Relaxed structures from a DFT study of the aqueous cleavage of the Si-C bond of SiF3-CH2SiH3 (a cluster model of SiC or SiCO) by HF2⁻; 3 further explicit waters

They can include metastable forms and fragments. Learned potentials proposed many of the starting structures.

The reactants' complex (1 C, 5 F, 12 H, 3 O and 2 Si atoms, charge -1, singlet), relaxed in B3LYP-D4 in a continuum of water:
23
pbc="F F F"
F -0.339 -1.596 2.767
Si -0.761 -1.975 1.275
F -0.632 -3.577 1.252
F -2.334 -1.728 1.147
C 0.246 -1.248 -0.046
Si -0.184 -1.708 -1.822
F -1.294 0.953 1.734
F -2.256 1.536 -0.256
O 1.267 1.549 1.944
O -0.265 2.046 -2.068
O 2.14 1.709 -0.652
H 1.291 -1.555 0.14
H 0.208 -0.153 0.043
H 0.806 -1.095 -2.737
H -1.543 -1.225 -2.167
H -0.147 -3.183 -1.991
H -1.797 1.254 0.707
H 0.296 1.357 1.895
H 1.336 2.403 2.398
H 0.573 1.907 -1.574
H -0.975 1.848 -1.421
H 2.509 0.838 -0.861
H 1.855 1.642 0.294

The products' complex (1 C, 5 F, 12 H, 3 O and 2 Si atoms, charge -1, singlet), relaxed in B3LYP-D4 in a continuum of water:
23
pbc="F F F"
F 1.934 1.43 2.267
Si 0.491 1.726 1.455
F 1.325 2.259 0.155
F 0.087 2.847 2.574
C 0.6 -0.378 -2.047
Si 1.673 -1.512 -1.021
F 1.137 -1.6 2.983
F -0.964 2.08 0.629
O -2.104 -1.025 0.592
O -2.718 0.997 -1.177
O 0.059 0.132 1.631
H -0.051 0.235 -1.407
H -0.04 -0.966 -2.725
H 0.852 -2.433 -0.193
H 2.53 -2.35 -1.904
H 2.575 -0.749 -0.12
H 1.222 0.297 -2.656
H -1.78 -1.822 0.144
H -0.784 -0.223 1.228
H 0.725 -0.881 2.431
H -2.055 1.501 -0.663
H -2.406 -0.425 -0.132
H -2.306 0.86 -2.044

An intermediate (1 C, 5 F, 12 H, 3 O and 2 Si atoms, charge -1, singlet), relaxed in B3LYP-D4 in a continuum of water:
23
pbc="F F F"
F -1.619 -0.002 1.876
Si -1.108 -1.268 0.943
F -1.188 -2.765 1.623
F -2.706 -1.464 0.389
C -0.406 -1.017 -0.762
Si 0.124 -2.598 -1.61
F 0.455 -1.102 1.699
F 2.412 1.619 -0.726
O -0.588 2.644 1.419
O -0.147 2.551 -1.326
O 1.742 1.262 1.548
H 0.477 -0.362 -0.721
H -1.16 -0.539 -1.41
H -1.019 -3.537 -1.76
H 0.663 -2.316 -2.967
H 1.185 -3.291 -0.833
H -1.144 1.873 1.627
H 0.937 1.846 1.616
H -0.544 2.657 0.432
H 0.768 2.208 -1.256
H -0.655 1.811 -1.693
H 1.371 0.353 1.628
H 2.15 1.437 0.266

An intermediate (1 C, 5 F, 12 H, 3 O and 2 Si atoms, charge -1, singlet), relaxed in B3LYP-D4 in a continuum of water:
23
pbc="F F F"
F -0.919 0.737 2.638
Si -1.082 0.167 1.033
F 0.657 0.352 0.803
F -0.702 -1.441 1.624
C -1.491 1.898 0.299
Si -0.069 2.929 -0.299
F -1.163 -0.582 -0.593
F -2.735 -0.224 1.273
O 2.464 -0.325 -1.004
O 0.706 -3.423 0.582
O 0.651 -2.036 -1.551
H -2.032 2.49 1.058
H -2.19 1.78 -0.547
H 0.901 3.272 0.779
H 0.696 2.284 -1.402
H -0.527 4.243 -0.852
H 0.159 -2.749 1.059
H 1.866 0.057 -0.316
H 2.573 0.373 -1.669
H 0.733 -2.71 -0.774
H 0.173 -4.234 0.571
H -0.129 -1.455 -1.257
H 1.459 -1.404 -1.457
